Relaxed structures: I4/mmm Bi2O2Te(112) on Fd-3m Si(111)

2 cells of Bi2O2Te(112) on 6 of Si(111), with [11-1] along [1-21]; the film is strained by +2.4% and −4.2% in the plane and +1.0% along its normal. The learned potential PET-MAD placed the film on the substrate, for up to three pairs of terminations. DFT then relaxed up to 6 Å on each side of the interface, with the rest of the substrate held and the rest of the film rigid, and the same atoms of each slab alone.

The interface (36 Bi, 6 H, 36 O, 96 Si and 18 Te atoms), relaxed in r2SCAN+rVV10:
192
Lattice="0 6.6516 0 -11.5209 0 0 0 0 64" pbc="T T F"
H -11.509 0.006 7.771
H -7.669 0.006 7.771
H -3.829 0.006 7.771
H -9.589 3.332 7.771
H -5.749 3.332 7.771
H -1.909 3.332 7.771
Si -11.512 0.004 9.265
Si -7.672 0.004 9.265
Si -3.832 0.004 9.265
Si -9.592 3.33 9.265
Si -5.752 3.33 9.265
Si -1.911 3.33 9.265
Si -9.593 1.111 10.021
Si -5.753 1.111 10.021
Si -1.913 1.111 10.021
Si -11.513 4.437 10.021
Si -7.673 4.437 10.021
Si -3.833 4.437 10.021
Si -9.591 1.112 12.37
Si -5.751 1.112 12.37
Si -1.911 1.112 12.37
Si -11.512 4.438 12.37
Si -7.671 4.438 12.37
Si -3.831 4.438 12.37
Si -11.511 2.22 13.15
Si -7.671 2.22 13.15
Si -3.831 2.22 13.15
Si -9.591 5.546 13.15
Si -5.751 5.546 13.15
Si -1.911 5.546 13.15
Si -7.681 2.217 15.497
Si -3.84 2.217 15.497
Si 0 2.217 15.497
Si -9.601 5.543 15.497
Si -5.76 5.543 15.497
Si -1.92 5.543 15.497
Si -7.681 0 16.28
Si -3.84 0 16.28
Si 0 0 16.28
Si -9.601 3.326 16.28
Si -5.76 3.326 16.28
Si -1.92 3.326 16.28
Si -7.681 0 18.632
Si -3.84 0 18.632
Si 0 0 18.632
Si -9.601 3.326 18.632
Si -5.76 3.326 18.632
Si -1.92 3.326 18.632
Si -9.601 1.109 19.416
Si -5.76 1.109 19.416
Si -1.92 1.109 19.416
Si -7.681 4.434 19.416
Si -3.84 4.434 19.416
Si 0 4.434 19.416
Si -9.601 1.109 21.768
Si -5.76 1.109 21.768
Si -1.92 1.109 21.768
Si -7.681 4.434 21.768
Si -3.84 4.434 21.768
Si 0 4.434 21.768
Si -7.681 2.217 22.552
Si -3.84 2.217 22.552
Si 0 2.217 22.552
Si -9.601 5.543 22.552
Si -5.76 5.543 22.552
Si -1.92 5.543 22.552
Si -7.681 2.217 24.903
Si -3.84 2.217 24.903
Si 0 2.217 24.903
Si -9.601 5.543 24.903
Si -5.76 5.543 24.903
Si -1.92 5.543 24.903
Si -7.681 0 25.687
Si -3.84 0 25.687
Si 0 0 25.687
Si -9.601 3.326 25.687
Si -5.76 3.326 25.687
Si -1.92 3.326 25.687
Si -9.585 3.321 28.05
Si -5.778 3.32 28.05
Si -1.922 3.33 28.012
Si -11.503 6.646 28.035
Si -3.861 6.646 28.035
Si -7.682 0.027 28.064
Si -1.921 1.106 28.735
Si -11.515 4.416 28.793
Si -3.85 4.416 28.793
Si -9.61 1.117 28.886
Si -5.754 1.116 28.886
Si -7.682 4.471 28.854
Si -1.922 1.107 31.045
Si -3.827 4.387 31.133
Si -0.017 4.387 31.133
Si -7.683 4.442 31.232
Si -9.639 1.133 31.274
Si -5.726 1.133 31.274
Si -1.922 5.559 31.794
Si -7.683 2.216 31.994
Si -3.749 2.191 32.028
Si -0.095 2.191 32.028
Si -9.675 5.538 31.971
Si -5.69 5.538 31.97
O -3.515 2.165 33.648
O -0.329 2.166 33.648
Bi -1.921 5.266 34.45
Bi -7.682 3.361 34.487
Te -10.28 5.415 34.471
Te -5.083 5.414 34.469
Bi -1.921 1.627 34.952
O -9.062 1.939 35.4
O -6.3 1.94 35.399
Bi -7.679 0.323 36.065
Bi -10.286 2.557 37.126
Bi -5.072 2.557 37.123
O -3.493 0.977 37.713
O -0.341 0.977 37.712
Te -1.916 4.341 37.826
O -9.074 0.902 37.856
O -6.281 0.901 37.855
Te -7.676 4.244 37.862
Bi -10.715 5.95 38.675
Bi -4.64 5.951 38.675
Bi -1.918 1.579 39.181
Bi -7.677 1.407 39.673
Te -10.556 3.132 40.383
Te -4.796 3.132 40.383
O -9.131 6.457 40.383
O -6.223 6.457 40.382
O -3.37 6.457 40.383
O -0.462 6.457 40.382
Bi -7.678 4.808 41.221
Bi -1.917 4.808 41.221
Bi -10.558 0.361 42.144
Bi -4.797 0.361 42.144
Te -7.676 2.039 42.982
Te -1.916 2.039 42.982
O -9.103 5.365 42.981
O -6.25 5.364 42.982
O -3.343 5.365 42.981
O -0.49 5.364 42.982
Bi -10.558 3.716 43.819
Bi -4.797 3.716 43.819
Bi -7.678 5.921 44.742
Bi -1.917 5.921 44.742
Te -10.556 0.947 45.581
Te -4.796 0.947 45.581
O -9.131 4.272 45.581
O -6.223 4.272 45.58
O -3.37 4.272 45.581
O -0.462 4.272 45.58
Bi -7.678 2.623 46.419
Bi -1.917 2.623 46.419
Bi -10.558 4.828 47.341
Bi -4.797 4.828 47.341
O -9.103 3.18 48.179
O -6.25 3.18 48.18
O -3.343 3.18 48.179
O -0.49 3.18 48.18
Te -7.676 6.506 48.18
Te -1.916 6.506 48.18
Bi -10.558 1.531 49.017
Bi -4.797 1.531 49.017
Bi -7.678 3.736 49.94
Bi -1.917 3.736 49.94
O -9.131 2.087 50.779
O -6.223 2.087 50.778
O -3.37 2.087 50.779
O -0.462 2.087 50.778
Te -10.556 5.414 50.779
Te -4.796 5.414 50.779
Bi -7.678 0.439 51.616
Bi -1.917 0.439 51.616
Bi -10.557 2.579 52.578
Bi -4.797 2.579 52.578
O -9.076 0.994 53.356
O -6.281 0.995 53.357
O -3.315 0.994 53.356
O -0.52 0.995 53.357
Te -7.677 4.3 53.359
Te -1.917 4.3 53.359
Bi -10.56 5.911 54.376
Bi -4.799 5.911 54.376
Bi -7.679 1.413 55.093
Bi -1.919 1.413 55.093
O -9.025 6.463 55.861
O -6.332 6.464 55.863
O -3.265 6.463 55.861
O -0.572 6.464 55.863
Te -10.564 3.215 56.038
Te -4.803 3.215 56.038
Bi -7.678 4.793 56.266
Bi -1.918 4.793 56.266

The strained slab of I4/mmm Bi2O2Te(112) alone (36 Bi, 36 O and 18 Te atoms), relaxed in r2SCAN+rVV10:
90
Lattice="0 6.6516 0 -11.5209 0 0 0 0 34.56" pbc="T T F"
Bi -7.669 3.722 6.553
Bi -1.908 3.722 6.552
Te -10.549 5.343 6.827
Te -4.788 5.343 6.827
O -9.015 2.071 6.996
O -6.322 2.071 6.995
O -3.254 2.071 6.995
O -0.562 2.071 6.995
Bi -7.669 0.465 7.778
Bi -1.908 0.465 7.779
Bi -10.549 2.626 8.476
Bi -4.788 2.626 8.476
O -9.06 0.897 9.508
O -6.277 0.898 9.508
O -3.3 0.897 9.509
O -0.516 0.897 9.508
Te -7.668 4.234 9.471
Te -1.908 4.235 9.47
Bi -10.549 5.967 10.263
Bi -4.788 5.967 10.263
Bi -7.669 1.429 11.263
Bi -1.908 1.429 11.263
Te -10.547 3.134 12.078
Te -4.787 3.134 12.078
O -9.122 6.459 12.078
O -6.214 6.459 12.077
O -3.361 6.459 12.078
O -0.453 6.459 12.077
Bi -7.669 4.81 12.915
Bi -1.908 4.81 12.915
Bi -10.549 0.363 13.838
Bi -4.788 0.363 13.838
Te -7.667 2.041 14.677
Te -1.907 2.041 14.677
O -9.094 5.367 14.676
O -6.242 5.366 14.676
O -3.334 5.367 14.676
O -0.481 5.366 14.676
Bi -10.549 3.718 15.514
Bi -4.788 3.718 15.514
Bi -7.669 5.923 16.437
Bi -1.908 5.923 16.437
Te -10.547 0.949 17.275
Te -4.787 0.949 17.275
O -9.122 4.274 17.275
O -6.214 4.274 17.275
O -3.361 4.274 17.275
O -0.453 4.274 17.275
Bi -7.669 2.625 18.113
Bi -1.908 2.625 18.113
Bi -10.549 4.83 19.036
Bi -4.788 4.83 19.036
O -9.094 3.182 19.874
O -6.242 3.182 19.874
O -3.334 3.182 19.874
O -0.481 3.182 19.874
Te -7.667 6.508 19.874
Te -1.907 6.508 19.874
Bi -10.549 1.533 20.712
Bi -4.788 1.533 20.712
Bi -7.669 3.738 21.635
Bi -1.908 3.738 21.635
O -9.122 2.089 22.473
O -6.214 2.089 22.473
O -3.361 2.089 22.473
O -0.453 2.089 22.473
Te -10.547 5.416 22.473
Te -4.787 5.416 22.473
Bi -7.669 0.44 23.311
Bi -1.908 0.44 23.311
Bi -10.548 2.581 24.273
Bi -4.788 2.581 24.273
O -9.067 0.996 25.051
O -6.272 0.997 25.051
O -3.306 0.996 25.051
O -0.511 0.997 25.051
Te -7.668 4.302 25.054
Te -1.908 4.302 25.054
Bi -10.551 5.913 26.07
Bi -4.79 5.913 26.07
Bi -7.67 1.415 26.788
Bi -1.91 1.415 26.788
O -9.016 6.465 27.555
O -6.324 6.466 27.558
O -3.256 6.465 27.555
O -0.563 6.466 27.558
Te -10.555 3.217 27.732
Te -4.794 3.217 27.732
Bi -7.669 4.795 27.961
Bi -1.909 4.795 27.961
